Relaxed surfaces of LiCa3RuO6 (R-3c)

Miller indices refer to the conventional cell with roughly a = 9.2 Å, c = 10.8 Å. A slab's termination, or an adsorbate's site, needn't be the most stable one. Unless it was free, the lattice is the bulk crystal's, which may come from another functional.

A (11-20) slab (18 Ca, 6 Li, 36 O and 6 Ru atoms), relaxed in r2SCAN:
66
Lattice="6.405 0 0 -0.4407 8.8899 0 0 0 27.5186" pbc="T T F"
O 0.257 5.509 7.627
O 2.283 7.825 7.628
Ca 0.781 0.617 7.761
Ca 2.201 3.827 7.76
Ca 4.473 6.667 8.064
O 2.806 1.711 8.255
O 0.176 2.734 8.255
O 5.168 0.005 8.506
O 4.219 4.439 8.506
Ru 3.277 0.001 9.09
Li 4.694 2.222 9.054
Ru 6.11 4.444 9.089
Li 1.271 6.666 9.074
O 1.565 4.537 9.805
O 0.976 8.798 9.806
O 5.742 6.104 10.076
O 3.204 7.231 10.077
Ca 1.491 2.223 10.53
O 3.771 1.018 10.697
O 5.617 3.428 10.697
Ca 3.624 5.058 10.825
Ca 5.322 8.276 10.825
Ca 0.408 5.092 12.079
Ca 2.133 8.243 12.079
O 0.425 1.107 12.212
O 2.557 3.339 12.212
Ca 4.694 2.223 12.433
O 2.57 6.062 12.749
O -0.028 7.273 12.749
O 4.836 4.588 13.189
O 4.111 8.747 13.189
Ru 0 0 13.759
Li 1.491 2.223 13.757
Ru 2.982 4.445 13.759
Li 4.473 6.667 13.762
O 1.853 0.143 14.33
O 1.129 4.302 14.33
O 5.992 1.617 14.77
O 3.395 2.828 14.769
Ca 1.271 6.667 15.086
O 3.407 5.551 15.306
O 5.539 7.783 15.306
Ca 3.831 0.647 15.44
Ca 5.556 3.797 15.44
Ca 0.642 0.614 16.694
Ca 2.34 3.831 16.694
O 0.348 5.462 16.821
O 2.194 7.872 16.821
Ca 4.473 6.667 16.989
O 2.76 1.659 17.442
O 0.223 2.786 17.442
O 4.988 0.092 17.713
O 4.399 4.353 17.714
Li 4.693 2.224 18.444
Ru -0.146 4.446 18.429
Ru 2.687 8.889 18.429
Li 1.271 6.668 18.464
O 1.746 4.451 19.012
O 0.796 8.885 19.012
O 5.788 6.156 19.264
O 3.159 7.179 19.264
Ca 1.491 2.223 19.454
Ca 3.764 5.063 19.758
Ca 5.183 8.273 19.758
O 3.681 1.065 19.89
O 5.707 3.381 19.891

A (01-12) slab (18 Ca, 6 Li, 36 O and 6 Ru atoms), relaxed in r2SCAN:
66
Lattice="6.405 0 0 0 9.2125 0 0 0 28.3549" pbc="T T F"
Li 4.879 0.149 7.694
Ca 4.371 5.845 7.787
O 3.43 3.629 8.128
O 0.008 1.126 8.199
O 5.386 7.692 8.547
O 2.421 6.181 8.702
Ca 2.068 1.686 9.165
Ca 5.28 2.892 9.333
O 4.117 0.644 9.497
O 0.946 3.928 9.619
Ru 2.755 4.573 9.705
Ru 6.013 9.195 9.731
O 4.668 5.194 9.897
O 1.389 8.641 9.994
Ca 0.271 6.274 10.299
Ca 3.395 7.613 10.337
O 3.231 3.014 10.821
O 6.399 1.512 10.903
O 5.501 8.184 11.312
O 2.356 5.559 11.351
Li 4.257 4.663 11.934
Li 1.036 0.031 11.987
Ca 4.252 1.292 11.993
Ca 1.083 3.302 11.999
O 6.175 5.566 12.53
O 2.962 8.252 12.542
O 2.121 1.581 13.128
O 5.312 3.025 13.129
Ca 1.887 6.25 13.518
Ca 5.093 7.552 13.514
O 3.891 5.2 14.019
O 0.682 8.637 14.014
Ru 2.541 0 14.177
Ru 5.744 4.606 14.177
O 4.401 0.575 14.341
O 1.191 4.013 14.335
Ca 6.395 1.661 14.84
Ca 3.196 2.962 14.836
O 6.176 6.188 15.226
O 2.961 7.631 15.227
O 2.121 0.96 15.813
O 5.313 3.647 15.825
Li 0.826 4.549 16.42
Ca 4 5.91 16.355
Ca 0.831 7.92 16.362
Li 4.047 9.181 16.368
O 5.987 1.029 17.043
O 2.727 3.653 17.004
O 1.851 6.198 17.534
O 5.089 7.701 17.452
Ca 1.688 1.6 18.017
Ca 4.811 2.938 18.056
O 3.694 0.572 18.361
O 0.415 4.019 18.457
Ru 5.474 0.018 18.624
Ru 2.328 4.639 18.65
O 4.137 5.285 18.736
O 0.966 8.569 18.858
Ca 6.208 6.321 19.021
Ca 3.015 7.526 19.19
O 2.661 3.031 19.653
O 6.102 1.52 19.808
O 1.652 5.584 20.227
O 5.075 8.087 20.156
Ca 0.712 3.367 20.568
Li 0.204 9.064 20.661

A (10-11) slab (12 Ca, 4 Li, 24 O and 4 Ru atoms), relaxed in r2SCAN with the first 16 atoms held:
44
Lattice="6.405 0 0 -0.2204 6.4012 0 0 0 27.1553" pbc="T T F"
O 5.343 6.378 11.224
Ca -0.009 4.255 11.883
O 2.943 0.79 12.066
O 4.394 3.141 12.246
Ru 2.541 2.63 12.566
O 0.688 2.119 12.885
O 2.14 4.471 13.065
Ca 5.092 1.006 13.248
O 5.925 5.284 13.907
Ca 1.89 0.056 14.165
Li 4.032 4.174 14.165
O 2.988 2.244 14.423
Ca 0.83 3.224 15.082
O 3.67 6.055 15.265
O 6.191 1.185 15.444
Ru 5.523 5.717 15.764
O 0.106 5.366 7.643
Ca 2.15 0.5 8.022
O 2.998 2.591 8.14
Li 4.147 4.106 8.085
Ca 1.043 3.461 8.776
O 3.906 6.125 8.825
O 0.121 1.367 9.038
Ru 5.797 5.921 9.288
O 5.314 4.04 9.716
Ca 4.307 1.998 9.946
O 1.214 5.617 10.003
O 2.072 3.028 10.783
Li 1.006 0.981 11.015
Ca 3.246 5.19 10.969
O 5.087 3.84 16.119
Ca 4.02 1.833 16.345
O 0.96 5.386 16.32
O 1.997 2.873 17.035
Ca 2.97 5.081 17.423
Li 0.856 0.629 17.55
O 5.152 6.088 17.721
Ca 6.118 4.003 18.221
O 2.827 0.72 18.433
Ru 2.211 2.543 18.841
O 4.118 3.041 18.825
O 0.423 1.898 19.066
O 1.714 4.261 19.347
Ca 4.872 0.996 19.402

A (21-31) slab (24 Ca, 8 Li, 48 O and 8 Ru atoms), relaxed in r2SCAN with the first 37 atoms held:
88
Lattice="6.405 0 0 -0.6611 14.108 0 0 0 28.1418" pbc="T T F"
O 4.394 9.907 11.726
O 5.517 3.873 11.924
O 2.14 11.463 11.853
Ca 1.669 13.732 11.933
Ru 2.541 9.596 12.243
O -0.48 12.569 12.235
O 5.563 6.623 12.25
O 0.227 1.211 12.561
Ca 3.414 5.46 12.552
O 2.943 7.729 12.632
O 0.688 9.286 12.759
Li 4.032 11.697 12.968
O 3.67 13.872 13.096
Ca 4.473 2.221 13.172
O 2.315 3.393 13.315
Ca 5.092 8.458 13.588
Ru 5.523 13.798 13.694
Ca 0.211 5.029 13.8
O 2.988 10.094 14.073
Ca 0.83 11.266 14.216
O 0.972 13.723 14.292
Li 1.271 1.79 14.42
O 4.615 4.201 14.629
O 2.361 5.758 14.756
Ca 1.89 8.027 14.836
O 5.077 12.276 14.827
Ru 2.762 3.891 15.145
O -0.26 6.864 15.138
O 5.783 0.918 15.153
O 3.163 2.024 15.535
O -0.214 9.614 15.464
Ca 2.973 13.863 15.455
O 0.909 3.58 15.662
Li 4.253 5.992 15.871
O 3.891 8.167 15.998
Ca 4.032 10.624 16.074
O 1.874 11.796 16.218
O 2.096 0.698 7.639
Ca 0.372 2.152 8.212
O 4.748 1.446 8.816
Li 0.52 13.267 8.862
O 2.463 3.054 9.068
Ru 2.931 1.129 9.226
Ca 2.002 5.199 9.23
O -0.106 4.105 9.343
O 5.45 12.077 9.486
O -0.003 6.931 9.743
O 2.542 13.349 9.744
Ca 3.391 11.33 9.79
O 1.04 0.863 9.969
Li 4.381 3.166 9.977
O 3.989 5.6 10.236
O 2.256 9.187 10.367
Ca 4.311 7.825 10.52
Ca 5.46 0 10.618
Ru 5.904 5.373 10.72
Ca 0.036 10.797 10.963
O 3.435 1.622 11.157
Ca 1.283 2.794 11.308
O 1.37 5.281 11.397
Li 1.006 7.447 11.436
Ca 5.359 2.696 16.408
Ru 5.774 8.102 16.636
Ca -0.181 13.377 16.65
O 3.15 4.463 17.043
Ca 0.925 5.517 17.01
O 1.232 7.865 17.221
O 4.184 12.577 17.485
Li 0.813 10.126 17.572
O 0.171 1.272 17.741
O 2.633 0.017 17.762
Ca 2.286 2.331 17.756
O 5.144 6.575 17.76
O 5.346 9.406 18.028
Ca 3.274 8.228 18.116
Ru 2.318 12.228 18.079
O 2.743 10.349 18.327
O 0.129 3.919 18.473
O 0.45 12.053 18.655
O 4.351 2.408 18.795
Ca 4.51 4.697 18.78
Li 4.439 0.16 18.924
Ca 4.808 11.315 19.217
Ru 6.21 2.098 19.346
O 2.91 12.667 19.851
O 1.564 2.094 19.985
Ca 0.991 13.948 20.01
O 5.857 0.495 20.228
